Relaxed surfaces of NbTa2In2S6 (P-62m)

Miller indices refer to the conventional cell with roughly a = 5.8 Å, c = 8.0 Å. A slab's termination, or an adsorbate's site, needn't be the most stable one. Unless it was free, the lattice is the bulk crystal's, which may come from another functional.

A (0001) slab (4 In, 2 Nb, 12 S and 4 Ta atoms), relaxed in r2SCAN+rVV10:
22
Lattice="5.7882 0 0 -2.8941 5.0127 0 0 0 30.7596" pbc="T T F"
In 2.894 1.671 7.728
S -0.957 1.68 9.731
S 1.918 3.344 9.731
S -0.961 5.002 9.731
Nb 0 0 11.284
Ta 2.894 1.671 11.292
Ta 0 3.342 11.28
S 1.932 0.006 12.836
S 4.817 1.67 12.836
S 1.934 3.337 12.836
In 0 3.342 14.932
In 2.894 1.671 15.827
S -0.961 1.676 17.924
S 1.923 3.343 17.924
S -0.962 5.007 17.924
Nb 0 0 19.476
Ta 2.894 1.671 19.479
Ta 0 3.342 19.468
S 1.933 0.011 21.028
S 4.812 1.669 21.028
S 1.937 3.333 21.028
In 0 3.342 23.031

A (0001) slab (6 In, 3 Nb, 18 S and 6 Ta atoms), relaxed in r2SCAN+rVV10:
33
Lattice="5.7882 0 0 -2.8941 5.0127 0 0 0 38.6894" pbc="T T F"
In 2.894 1.671 7.59
S -0.957 1.68 9.593
S 1.918 3.344 9.593
S -0.961 5.001 9.593
Nb 0 0 11.146
Ta 0 3.342 11.142
Ta 2.894 1.671 11.153
S 1.932 0.006 12.697
S 4.817 1.67 12.697
S 1.934 3.336 12.697
In 0 3.342 14.789
In 2.894 1.671 15.701
S -0.962 1.675 17.792
S 1.924 3.341 17.792
S -0.962 5.008 17.792
Nb 0 0 19.345
Ta 0 3.342 19.335
Ta 2.894 1.671 19.355
S 1.932 0.004 20.897
S 4.818 1.671 20.897
S 1.932 3.337 20.897
In 0 3.342 22.989
In 2.894 1.671 23.9
S -0.96 1.676 25.992
S 1.922 3.343 25.992
S -0.962 5.006 25.992
Nb 0 0 27.543
Ta 2.894 1.671 27.547
Ta 0 3.342 27.536
S 1.933 0.011 29.097
S 4.812 1.668 29.097
S 1.938 3.333 29.097
In 0 3.342 31.099

A (11-23) slab (12 In, 6 Nb, 36 S and 12 Ta atoms), relaxed in r2SCAN+rVV10 with the first 24 atoms held:
66
Lattice="10.0254 0 0 5.0127 11.7585 0 0 0 26.6104" pbc="T T F"
In 6.684 8.022 11.353
In 13.367 8.022 11.353
Ta 3.342 1.074 12.329
Ta 6.684 1.074 12.329
Nb 10.025 1.074 12.329
S 5.013 10.358 12.488
S 8.351 10.363 12.483
S 11.7 10.363 12.483
S 1.675 2.834 12.823
S 5.013 2.83 12.827
S 8.351 2.834 12.823
In 8.354 5.885 13.305
In 11.696 5.885 13.305
Ta 6.684 10.696 14.281
Nb 10.025 10.696 14.281
Ta 13.367 10.696 14.281
S 6.687 8.226 14.435
S 10.025 8.221 14.439
S 13.363 8.226 14.435
S 3.338 0.697 14.775
S 6.687 0.697 14.775
S 10.025 0.693 14.779
In 3.342 3.748 15.257
In 6.684 3.748 15.257
S 8.471 5.928 7.058
S 4.93 6.202 7.379
In 1.604 0.847 7.674
Ta 6.751 5.154 8.424
S 6.683 2.839 8.455
S 3.319 2.888 8.492
S 10.031 2.892 8.552
Nb 10.148 5.283 8.646
Ta 3.167 5.25 8.675
S 11.709 7.096 8.772
In 11.83 10.453 9.566
In 8.387 10.327 9.679
Nb 5.022 3.207 10.346
Ta 1.68 3.211 10.394
Ta 8.336 3.206 10.358
S 1.666 0.722 10.519
S 5.013 0.743 10.509
S 8.363 0.757 10.517
S 6.689 5.034 10.793
S 3.398 4.967 10.979
S 9.987 4.955 10.973
Nb 5.017 8.566 16.231
Ta 8.353 8.569 16.216
Ta 11.691 8.565 16.231
S 5.012 6.081 16.324
S 8.361 6.077 16.321
S 11.686 6.078 16.317
S 6.686 10.337 16.723
S 10.032 10.322 16.736
S 13.357 10.313 16.741
In 8.448 1.324 16.995
Ta 3.33 6.436 18.134
Ta 6.691 6.404 18.14
Nb 10.031 6.388 18.143
In 3.414 3 18.396
S 5.026 8.144 18.704
S 8.351 8.17 18.677
S 11.689 8.159 18.684
In 8.357 11.059 18.842
S 11.741 4.928 19.246
S 4.979 5.007 19.309
S 8.324 5.049 19.289

A (10-10) slab (12 In, 6 Nb, 36 S and 12 Ta atoms), relaxed in r2SCAN+rVV10 with the first 28 atoms held:
66
Lattice="9.8176 0 0 2.9925 9.3504 0 0 0 29.9381" pbc="T T F"
S 0.687 1.691 12.463
Nb 8.111 2.338 12.463
S 4.585 4.536 12.463
S 7.092 6.366 12.463
Nb 4.699 7.013 12.463
S 10.99 9.211 12.463
Ta 0 0 14.134
S 6.288 2.204 14.137
In 3.203 2.338 14.134
S 8.795 4.033 14.137
Ta 6.405 4.675 14.134
S 2.875 6.879 14.137
In 9.608 7.013 14.134
S 5.382 8.709 14.137
In 4.909 0 15.804
S 0.683 1.696 15.801
Ta 8.111 2.338 15.804
S 4.582 4.541 15.801
In 1.496 4.675 15.804
S 7.088 6.371 15.801
Ta 4.699 7.013 15.804
S 10.987 9.216 15.801
Nb 0 0 17.475
S 6.292 2.198 17.475
S 8.799 4.028 17.475
Nb 6.405 4.675 17.475
S 2.879 6.874 17.475
S 5.386 8.703 17.475
S 8.316 2.054 6.848
S 4.18 7.687 7.048
Nb 9.643 0.239 7.686
In 1.8 4.965 8.769
In 7.553 9.149 8.787
S 4.561 4.572 9.055
S 7.058 6.398 9.05
S 0.881 1.705 9.211
Ta 8.294 2.091 9.237
Ta 4.675 7.039 9.242
S 10.918 9.035 9.211
S 6.292 2.219 10.671
S 8.779 4.036 10.67
In 3.437 2.509 10.824
Ta 6.368 4.725 10.796
S 2.84 6.849 10.798
In 9.374 6.843 10.824
S 5.419 8.73 10.796
Ta 2.998 9.342 10.791
In 5.144 0.169 19.112
Ta 8.075 2.386 19.142
S 4.545 4.512 19.141
In 11.081 4.505 19.113
S 7.124 6.392 19.143
Ta 4.704 7.005 19.147
S 0.668 1.699 19.267
S 10.991 9.231 19.267
Ta 6.38 4.701 20.697
S 2.807 6.698 20.728
S 5.58 8.718 20.728
Ta 3.177 9.104 20.701
S 6.267 2.233 20.881
S 8.762 4.059 20.888
In 9.267 6.81 21.148
In 3.506 2.623 21.169
Nb 4.526 7.252 22.253
S 5.881 5.345 22.89
S 3.199 9.067 23.09

A (21-33) slab (14 In, 7 Nb, 42 S and 14 Ta atoms), relaxed in r2SCAN+rVV10 with the first 29 atoms held:
77
Lattice="9.8176 0 0 -1.7063 15.2187 0 0 0 25.5544" pbc="T T F"
In 1.496 8.973 10.786
S 8.228 8.99 10.919
Ta 6.405 7.322 11.043
S 4.012 10.724 11.169
S 8.225 5.693 11.437
Ta 6.405 4.02 11.556
S 4.015 7.425 11.677
In 1.496 2.369 11.813
S 8.228 2.393 11.945
Nb 6.405 0.718 12.07
S 4.015 4.115 12.191
In -0.21 14.286 12.326
S 6.522 14.303 12.459
Ta 4.699 12.635 12.583
S 4.012 0.817 12.709
S 6.518 11.005 12.977
Ta 4.699 9.332 13.096
S 2.309 12.737 13.217
In -0.21 7.681 13.353
S 6.522 7.706 13.485
Nb 4.699 6.03 13.61
S 2.309 9.427 13.731
In -0.21 4.379 13.866
S 6.522 4.396 13.999
Ta 4.699 2.728 14.123
S 2.305 6.13 14.249
S 6.518 1.099 14.517
Ta 2.993 14.645 14.636
S 2.309 2.831 14.756
S 8.429 10.138 6.826
S -0.022 13.4 7.378
S 7.448 3.43 7.584
Nb 7.95 14.797 7.673
In 3.427 13.609 7.815
S -0.481 6.898 7.917
S 7.366 0.1 8.013
Ta 7.992 12.036 8.187
S 5.65 12.009 8.549
Ta 7.97 8.668 8.599
In 3.364 6.946 8.95
S 5.657 8.671 9.013
Nb 8.103 5.199 9.062
In 3.511 3.553 9.352
Ta 8.096 2.103 9.494
S 0.164 3.681 9.55
S 5.716 5.419 9.586
S 0.119 0.391 9.862
Ta 6.407 13.905 10.036
S 5.717 2.098 10.131
Nb 6.37 10.611 10.522
In 1.716 12.243 10.471
S 8.245 12.249 10.517
S 3.991 14.035 10.636
In 7.704 12.887 14.761
S 4.819 13.013 15.032
Nb 2.995 11.352 15.124
S 0.579 14.816 15.206
S 4.799 9.707 15.536
S 0.581 11.6 15.577
Ta 2.938 8.108 15.656
In 7.938 9.701 15.759
Ta 3.106 4.564 16.14
In 7.703 3.101 16.235
S 4.739 6.419 16.157
S 0.48 8.285 16.288
S 4.909 3.062 16.606
Nb 2.985 1.436 16.698
In 5.964 14.915 16.849
Ta 1.228 13.471 17.131
S 3.101 15.047 17.116
Ta 1.353 10.316 17.459
S 3.136 11.877 17.571
S 1.889 3.604 17.835
In 5.58 8.545 18.011
S 2.903 8.5 18.113
S 1.794 0.022 18.32
S 0.033 11.776 18.695

A (11-22) slab (20 In, 10 Nb, 60 S and 20 Ta atoms), relaxed in r2SCAN+rVV10 with the first 44 atoms held:
110
Lattice="10.0254 0 0 0 19.6351 0 0 0 26.5932" pbc="T T F"
In 3.342 0.21 11.483
In 6.684 0.21 11.483
Ta 1.671 5.119 11.483
Nb 5.013 5.119 11.483
Ta 8.354 5.119 11.483
In 3.342 10.028 11.483
In 6.684 10.028 11.483
Ta 1.671 14.936 11.483
Nb 5.013 14.936 11.483
Ta 8.354 14.936 11.483
S 0 3.299 11.623
S 3.338 3.295 11.617
S 6.687 3.295 11.617
S 0 13.117 11.623
S 3.338 13.113 11.617
S 6.687 13.113 11.617
S 1.675 7.508 12.125
S 5.013 7.512 12.13
S 8.351 7.508 12.125
S 1.675 17.326 12.125
S 5.013 17.33 12.13
S 8.351 17.326 12.125
In 1.671 1.916 13.821
In 8.354 1.916 13.821
Nb 0 6.825 13.821
Ta 3.342 6.825 13.821
Ta 6.684 6.825 13.821
In 1.671 11.734 13.821
In 8.354 11.734 13.821
Nb 0 16.643 13.821
Ta 3.342 16.643 13.821
Ta 6.684 16.643 13.821
S 1.675 5.002 13.955
S 5.013 5.005 13.96
S 8.351 5.002 13.955
S 1.675 14.819 13.955
S 5.013 14.823 13.96
S 8.351 14.819 13.955
S 0 9.219 14.468
S 3.338 9.215 14.463
S 6.687 9.215 14.463
S 0 19.036 14.468
S 3.338 19.032 14.463
S 6.687 19.032 14.463
S 1.669 13.926 7.444
S 8.365 13.903 7.44
S 1.632 4.133 7.491
S 4.961 2.548 8.034
S 5.018 12.278 8.167
S 8.346 2.196 8.276
Ta 3.06 13.202 9.12
Ta 6.97 13.202 9.12
Nb 0.118 3.443 9.214
Ta 3.136 3.477 9.208
In 1.758 8.032 9.232
In 8.392 8.232 9.207
Nb 0.01 13.193 9.187
In 1.78 17.784 9.151
Ta 6.694 3.486 9.286
In 8.247 17.789 9.257
S 1.692 1.54 9.502
S 1.673 11.305 9.469
S 8.365 11.3 9.472
S 6.693 5.809 9.687
S 3.374 15.571 9.746
S 6.654 15.575 9.738
S 3.365 5.832 9.762
S 10.003 5.816 9.777
S 0 15.603 9.77
In 6.664 3.821 15.963
In 3.345 13.524 15.98
In 3.228 3.892 16.08
Nb 5.015 8.536 16.144
In 6.715 13.599 16.091
Ta 8.35 8.542 16.155
Ta 1.67 8.597 16.183
Ta 1.665 18.326 16.154
Nb 5.03 18.384 16.197
Ta 8.34 18.373 16.186
S 0.035 6.726 16.328
S 6.674 6.706 16.295
S 3.317 6.754 16.325
S 3.387 16.526 16.293
S 6.678 16.541 16.315
S 9.984 16.493 16.296
S 5.092 10.963 16.617
S 1.671 1.074 16.663
S 8.285 10.957 16.659
S 4.946 1.248 16.891
S 8.437 1.215 16.873
S 1.663 11.049 16.956
Ta 6.686 0.177 18.205
In 1.713 15.28 18.238
In 8.336 5.608 18.307
Ta 3.622 10.206 18.33
Nb 0.161 0.307 18.405
Ta 3.195 0.286 18.368
Nb 9.755 10.236 18.393
Ta 6.687 10.287 18.42
In 8.295 15.387 18.421
In 1.768 5.872 18.557
S 5.088 8.376 18.648
S 1.684 18.05 18.606
S 8.262 8.382 18.659
S 1.682 8.64 18.781
S 4.96 18.239 18.814
S 8.416 18.223 18.786
S 4.874 11.492 19.797
S 8.369 11.476 19.842
S 1.775 1.457 19.88

A (21-32) slab (12 In, 6 Nb, 36 S and 12 Ta atoms), relaxed in r2SCAN+rVV10 with the first 27 atoms held:
66
Lattice="9.8176 0 0 -2.9925 13.709 0 0 0 24.7855" pbc="T T F"
In 1.916 5.156 10.401
Ta 0.42 12.01 10.401
S 2.725 0.676 10.498
S 0.533 7.877 10.869
Nb 5.119 1.117 10.971
S 4.435 3.499 11.069
S 2.243 10.7 11.44
Ta 6.825 3.934 11.541
In 5.329 10.788 11.541
S 6.142 6.309 11.644
S 3.95 13.51 12.015
Ta -1.286 6.75 12.11
In -2.782 13.604 12.11
S -1.973 9.125 12.207
S 8.645 2.617 12.578
Nb 0.42 9.566 12.68
S -0.263 11.948 12.778
S 0.537 5.439 13.15
In 3.623 5.528 13.25
Ta 2.126 12.383 13.25
S 4.435 1.049 13.353
S 2.243 8.25 13.724
Ta 6.825 1.49 13.82
In 5.329 8.344 13.82
S 6.138 3.865 13.917
S 3.946 11.066 14.288
Nb 8.531 4.306 14.39
S 0.251 13.064 6.172
S 3.442 2.76 7.417
S 6.814 4.735 7.459
Nb -1.032 12.02 7.788
S -1.359 7.648 7.947
In 1.256 7.473 8.041
Ta 3.518 0.523 8.255
S 0.459 10.334 8.561
In 3.498 9.97 8.723
Ta 5.149 3.715 8.755
S 4.264 5.955 9
S 2.36 13.084 9.167
Nb 6.719 6.402 9.271
S 6.043 8.822 9.455
S 6.903 2.261 9.666
In -0.131 2.563 9.762
Ta -1.371 9.165 9.846
S -2.069 11.646 9.93
S 8.6 5.116 10.256
S 7.823 6.684 14.469
S 8.607 0.063 14.754
In 2.061 0.045 14.9
Ta 0.382 7.084 14.972
S -0.248 9.491 15.129
In 3.758 3.05 15.408
Ta 2.114 10.077 15.443
S 0.523 2.801 15.555
S 1.374 12.344 15.642
S 2.271 5.788 16.095
Nb 3.771 12.757 16.094
S 5.999 1.391 16.177
Ta 8.34 1.682 16.497
Ta 0.234 4.89 16.843
In 6.121 10.852 16.833
S 7.748 4.066 16.917
In 6.726 7.435 16.967
S -0.446 7.056 17.445
S 3.458 10.434 17.384
S 5.441 13.514 17.942

A (10-11) slab (12 In, 6 Nb, 36 S and 12 Ta atoms), relaxed in r2SCAN+rVV10 with the first 24 atoms held:
66
Lattice="9.8176 0 0 -3.4125 11.0619 0 0 0 27.6113" pbc="T T F"
Nb 6.405 1.976 11.687
Nb 4.699 7.507 11.687
S 4.012 2.249 12.274
S 2.305 7.78 12.274
In 1.496 0.462 12.393
In -0.21 5.993 12.393
S 8.228 0.515 12.516
S 6.522 6.046 12.516
Ta 4.699 4.478 13.099
Ta 2.993 10.009 13.099
S 2.309 4.753 13.68
S 0.603 10.284 13.68
S 6.518 3.023 13.932
S 4.812 8.554 13.932
Ta 4.699 1.45 14.512
Ta 2.993 6.98 14.512
S 2.309 1.717 15.095
S 0.603 7.248 15.095
In 7.901 5.466 15.218
In 6.195 10.997 15.218
S 4.816 5.526 15.338
S 3.11 11.057 15.338
Nb 2.993 3.952 15.924
Nb 1.286 9.483 15.924
S -0.455 2.509 6.956
S -2.455 9.237 7.223
Nb 9.532 0.2 7.609
S 7.201 0.111 8.026
S 5.795 5.836 7.994
In 3.565 4.352 8.156
In 1.593 9.424 8.493
Ta 8.074 2.189 8.941
Ta 6.342 8.022 8.95
S 5.732 2.819 9.353
S 3.977 8.259 9.41
S -1.58 6.639 9.663
S 0.173 0.958 9.795
Ta 6.393 5.064 10.273
Ta 4.67 10.518 10.272
S 4.001 5.287 10.857
S 2.272 10.81 10.893
In 1.718 3.572 11.029
S 8.26 3.569 10.977
In -0.341 8.867 10.985
S 6.524 9.084 11.109
In 7.759 2.393 16.417
S -1.116 9.753 16.494
S 0.566 4.216 16.639
S 4.841 2.519 16.732
S 3.114 8.035 16.742
In 6.227 7.908 16.834
Ta 3.029 0.914 17.34
Ta 1.258 6.515 17.335
S 0.608 1.083 17.818
S -1.158 6.766 17.932
S 1.459 10.501 18.204
S 3.068 5.026 18.259
Ta 1.493 3.181 18.673
Ta -0.366 8.976 18.65
In 6.198 1.704 19.21
In 3.999 7.529 19.386
S 3.382 1.953 19.59
S 1.324 7.484 19.611
Nb 1.41 0.71 20.004
S -1.877 9.405 20.394
S 0.226 2.708 20.644

A (11-21) slab (8 In, 4 Nb, 24 S and 8 Ta atoms), relaxed in r2SCAN+rVV10 with the first 17 atoms held:
44
Lattice="9.8176 0 0 4.6988 8.6201 0 0 0 24.7916" pbc="T T F"
Ta 8.111 0.93 10.545
Nb 6.405 3.803 10.545
Ta 4.699 6.677 10.545
S 4.582 2.721 11.829
S 12.697 5.592 11.823
S 10.987 8.472 11.823
In 11.314 2.832 11.904
In 7.901 8.579 11.904
S 8.795 1.34 12.887
S 7.088 4.209 12.893
S 5.386 7.081 12.887
Ta 6.405 1.86 13.264
Ta 4.699 4.734 13.264
Nb 12.81 7.607 13.264
S 4.585 0.775 14.542
S 2.875 3.655 14.542
S 10.987 6.524 14.548
S 6.871 4.08 6.252
S 10.025 2.262 7.072
S 6.785 7.719 7.072
Nb 0.145 0.086 7.99
Ta 7.971 2.996 8.029
Ta 6.445 5.565 8.029
S 12.765 7.58 8.986
S 6.258 1.745 9.061
S 4.527 4.66 9.061
In 11.467 4.845 9.136
In 9.743 7.75 9.136
S 0.732 0.435 10.224
S 8.826 3.333 10.231
S 7.15 6.154 10.231
In 9.389 3.632 14.542
In 7.683 6.505 14.542
S 7.153 2.326 15.665
S 5.466 5.167 15.665
S 13.586 8.068 15.674
Ta 12.922 5.732 15.828
Ta 11.218 8.603 15.828
Nb 4.764 2.829 15.871
In 11 3.048 17.235
In 7.942 8.2 17.235
S 3.583 2.128 17.787
S 12.221 5.316 17.911
S 10.517 8.186 17.911

A (11-20) slab (8 In, 4 Nb, 24 S and 8 Ta atoms), relaxed in r2SCAN+rVV10 with the first 16 atoms held:
44
Lattice="7.9298 0 0 0 10.0254 0 0 0 26.4828" pbc="T T F"
Ta 0 1.671 11.311
In 3.965 1.671 11.311
Nb 0 5.013 11.311
Ta 0 8.354 11.311
In 3.965 8.354 11.311
S 1.552 1.675 13.238
S 6.378 1.675 13.238
S 1.552 5.013 13.245
S 6.378 5.013 13.245
S 1.552 8.351 13.238
S 6.378 8.351 13.238
Nb 0 0 14.205
Ta 0 3.342 14.205
In 3.965 3.342 14.205
Ta 0 6.684 14.205
In 3.965 6.684 14.205
S 7.027 1.843 7.198
S 1.188 5.013 7.174
S 7.027 8.182 7.198
In 4.744 3.406 8.02
In 4.744 6.619 8.02
Nb 7.794 0 8.579
Ta 0.069 3.522 8.631
Ta 0.069 6.503 8.631
S 1.555 0 10.254
S 6.31 0 10.362
S 1.634 3.319 10.38
S 6.328 3.361 10.377
S 1.634 6.706 10.38
S 6.328 6.665 10.377
S 1.596 0 16.184
S 6.285 0 16.201
S 1.628 3.323 16.166
S 6.348 3.37 16.185
S 1.628 6.702 16.166
S 6.348 6.655 16.185
Ta 7.902 1.65 16.934
Ta 7.902 8.375 16.934
Nb 0.068 5.013 17.006
In 2.56 2.951 19.001
In 2.56 7.075 19.001
S 0.101 1.697 19.149
S 0.101 8.328 19.149
S 0.779 5.013 19.21
